Relaxed surfaces of HfLu3Pt4Sn4 (I-42m)

Miller indices refer to the conventional cell with roughly a = 6.5 Å, c = 13.0 Å. A slab's termination, or an adsorbate's site, needn't be the most stable one. Unless it was free, the lattice is the bulk crystal's, which may come from another functional.

A (112) slab (3 Hf, 9 Lu, 12 Pt and 12 Sn atoms), relaxed in r2SCAN with the first 12 atoms held:
36
Lattice="7.9463 0 0 0 9.154 0 0 0 24.6125" pbc="T T F"
Sn 5.355 0 11.399
Sn 1.356 2.288 11.38
Sn 5.302 4.577 11.361
Sn 1.356 6.865 11.38
Pt 2.684 0 12.228
Pt 6.697 2.361 12.345
Pt 2.6 4.577 12.346
Pt 6.697 6.793 12.345
Lu 0.037 0 13.251
Lu 4.01 2.288 13.251
Hf 0.037 4.577 13.251
Lu 4.01 6.865 13.251
Sn 0.017 0 7.841
Sn 3.985 2.275 7.779
Sn 0.074 4.577 7.833
Sn 3.985 6.879 7.779
Pt 5.33 4.577 8.537
Pt 5.251 0 8.606
Pt 1.389 2.229 8.608
Pt 1.389 6.925 8.608
Hf 2.679 0 9.527
Lu 6.644 2.297 9.532
Lu 2.691 4.577 9.537
Lu 6.644 6.857 9.532
Sn 2.644 0 15.109
Sn 6.671 2.311 15.135
Sn 2.703 4.577 15.146
Sn 6.671 6.843 15.135
Pt 0.048 4.577 15.945
Pt 7.928 0 16.036
Pt 4.033 2.251 16.032
Pt 4.033 6.903 16.032
Hf 5.328 0 16.631
Lu 1.369 2.29 16.905
Lu 5.332 4.577 16.911
Lu 1.369 6.864 16.905

A (001) slab (4 Hf, 12 Lu, 16 Pt and 16 Sn atoms), relaxed in r2SCAN with the first 20 atoms held:
48
Lattice="9.154 0 0 0 9.154 0 0 0 28.2314" pbc="T T F"
Sn 4.577 0 12.409
Lu 2.288 2.288 12.441
Lu 6.865 2.288 12.441
Sn 0 4.577 12.409
Lu 2.288 6.865 12.441
Lu 6.865 6.865 12.441
Sn 0 0 12.474
Sn 4.577 4.577 12.474
Pt 4.577 2.216 14.116
Pt 0 2.361 14.116
Pt 0 6.793 14.116
Pt 4.577 6.938 14.116
Lu 0 0 15.689
Hf 4.577 0 15.689
Sn 2.288 2.288 15.689
Sn 6.865 2.288 15.689
Hf 0 4.577 15.689
Lu 4.577 4.577 15.689
Sn 2.288 6.865 15.689
Sn 6.865 6.865 15.689
Pt 4.577 2.416 7.957
Pt 4.577 6.738 7.957
Sn 2.157 2.277 9.095
Sn 6.997 2.277 9.095
Sn 2.157 6.877 9.095
Sn 6.997 6.877 9.095
Lu 0 4.577 9.213
Hf 0 0 9.325
Lu 4.577 0 9.272
Hf 4.577 4.577 9.356
Pt 2.192 0 10.763
Pt 6.961 0 10.763
Pt 2.304 4.577 10.765
Pt 6.85 4.577 10.765
Pt 2.35 0 17.282
Pt 6.804 0 17.282
Pt 2.211 4.577 17.277
Pt 6.943 4.577 17.277
Sn 0 0 18.88
Sn 4.577 0 18.925
Lu 2.382 2.296 18.92
Lu 6.772 2.296 18.92
Sn 0 4.577 18.927
Sn 4.577 4.577 18.89
Lu 2.382 6.858 18.92
Lu 6.772 6.858 18.92
Pt 0 2.273 20.254
Pt 0 6.881 20.254

A (110) slab (3 Hf, 9 Lu, 12 Pt and 12 Sn atoms), relaxed in r2SCAN with the first 12 atoms held:
36
Lattice="7.9463 0 0 -2.6737 7.483 0 0 0 26.7547" pbc="T T F"
Lu 0 0 12.197
Sn 5.318 1.852 12.197
Pt 0.073 2.836 12.197
Hf 2.636 3.741 12.197
Sn -0.045 5.631 12.197
Pt 2.626 6.46 12.197
Pt 3.923 2.835 14.413
Lu 3.973 0 14.485
Sn 1.318 1.871 14.485
Lu -1.337 3.741 14.485
Sn 3.954 5.612 14.485
Pt -1.387 6.577 14.558
Sn -0.096 5.667 7.443
Sn 5.321 1.85 7.591
Lu 2.555 3.799 7.672
Hf 7.934 0.009 7.785
Pt -0.047 2.747 7.753
Pt 2.67 6.603 7.753
Sn 1.327 1.885 9.941
Pt 3.918 2.838 9.902
Lu -1.329 3.771 9.91
Sn 3.944 5.599 9.941
Pt -1.415 6.596 9.855
Lu 1.275 7.465 9.91
Hf 7.933 0.01 16.747
Sn 5.261 1.892 16.73
Sn 0.003 5.597 16.749
Pt -0.04 2.735 16.813
Lu 2.617 3.755 16.765
Pt 2.684 6.601 16.813
Pt 3.907 2.846 18.948
Pt -1.424 6.603 18.85
Lu 3.968 0.005 19.006
Lu 6.603 3.745 19.006
Sn 1.357 1.811 19.115
Sn 4.023 5.595 19.115

A (102) slab (5 Hf, 15 Lu, 20 Pt and 20 Sn atoms), relaxed in r2SCAN:
60
Lattice="6.4728 0 0 0 18.3403 0 0 0 24.5535" pbc="T T F"
Sn 6.357 11.469 7.483
Sn 0.096 2.281 7.63
Lu 3.236 2.304 7.729
Sn 0.094 6.958 7.674
Sn 0.123 16.001 7.688
Pt 1.565 4.618 7.799
Lu 3.252 6.93 7.751
Lu 3.26 15.994 7.751
Pt 1.613 9.277 7.859
Hf 3.18 11.47 7.892
Pt 1.62 13.655 7.851
Pt 1.519 18.323 7.876
Pt 4.886 2.231 9.92
Hf 0.004 0.003 9.993
Sn 3.251 4.578 9.98
Lu 6.462 4.604 9.969
Pt 4.79 6.892 10.033
Sn 3.231 9.17 10.044
Lu 6.458 9.21 10.014
Pt 4.762 11.475 9.963
Lu 6.464 13.721 10.007
Pt 4.893 16.109 9.96
Sn 3.253 18.332 9.99
Sn 3.237 13.797 10.063
Pt 1.574 0.007 12.194
Sn 0.013 2.325 12.248
Lu 3.245 2.294 12.232
Pt 1.68 4.663 12.246
Sn 0.009 6.886 12.277
Hf 3.247 6.886 12.277
Pt 1.68 9.108 12.308
Sn 0.013 11.447 12.305
Lu 3.245 11.478 12.321
Sn 0.016 16.056 12.277
Lu 3.257 16.056 12.277
Pt 1.574 13.765 12.36
Lu 6.464 0.05 14.546
Sn 3.231 4.601 14.509
Lu 6.458 4.561 14.54
Pt 4.79 6.88 14.521
Sn 3.237 18.315 14.491
Pt 4.762 2.296 14.59
Sn 3.251 9.193 14.574
Lu 6.462 9.168 14.585
Pt 4.886 11.541 14.633
Hf 0.004 13.769 14.56
Sn 3.253 13.78 14.564
Pt 4.893 16.003 14.594
Pt 1.62 0.116 16.703
Hf 3.18 2.301 16.662
Pt 1.613 4.494 16.695
Pt 1.519 13.789 16.678
Lu 3.252 6.841 16.802
Pt 1.565 9.154 16.755
Lu 3.236 11.468 16.824
Lu 3.26 16.118 16.803
Sn 0.094 6.813 16.879
Sn 0.096 11.491 16.924
Sn 0.123 16.11 16.866
Sn 6.357 2.303 17.07

A (111) slab (5 Hf, 15 Lu, 20 Pt and 20 Sn atoms), relaxed in r2SCAN with the first 20 atoms held:
60
Lattice="9.154 0 0 -4.577 13.7741 0 0 0 26.0431" pbc="T T F"
Pt 0 13.001 11.323
Pt 4.577 12.953 11.46
Lu 2.288 0.782 11.948
Lu 6.865 0.782 11.948
Sn 4.577 7.638 11.937
Sn 0 7.7 11.959
Pt -2.361 9.248 12.504
Pt 2.361 9.248 12.504
Sn 2.288 3.845 13.027
Sn 6.865 3.845 13.027
Lu 0 10.732 13.027
Hf 4.577 10.732 13.027
Pt 0 5.354 13.482
Pt 4.577 5.305 13.618
Sn 0 0.052 14.117
Lu -2.288 6.909 14.106
Lu 2.288 6.909 14.106
Sn 0 13.765 14.095
Pt 2.361 1.601 14.663
Pt 6.793 1.601 14.663
Sn 0 9.293 7.776
Sn 4.577 9.379 7.795
Pt -2.233 10.742 8.331
Pt 2.233 10.742 8.331
Lu 4.577 12.354 8.77
Sn 2.288 5.453 8.892
Sn 6.866 5.453 8.892
Hf 0 12.231 8.862
Pt 0 6.867 9.311
Pt 4.577 6.925 9.253
Sn 4.577 1.565 9.703
Lu -2.289 8.476 9.81
Lu 2.289 8.476 9.81
Sn 0 1.621 9.85
Pt 2.22 3.125 10.319
Pt 6.934 3.125 10.319
Hf 0 4.614 10.877
Lu 4.577 4.564 10.871
Sn -2.308 11.522 10.917
Sn 2.308 11.522 10.917
Hf 4.577 3.086 15.14
Lu 0 3.066 15.158
Sn -2.311 9.997 15.208
Sn 2.311 9.997 15.208
Pt 4.577 11.49 15.607
Pt 0 11.439 15.707
Sn 0 6.106 16.206
Sn 4.577 6.18 16.241
Lu -2.286 13.067 16.228
Lu 2.286 13.067 16.228
Pt -2.237 7.682 16.783
Pt 2.237 7.682 16.783
Hf 0 9.102 17.029
Lu 4.577 9.17 17.267
Sn 2.312 2.339 17.411
Sn 6.842 2.339 17.411
Pt 4.577 3.833 17.648
Pt 0 3.821 17.751
Lu 2.29 5.361 18.301
Lu 6.864 5.361 18.301
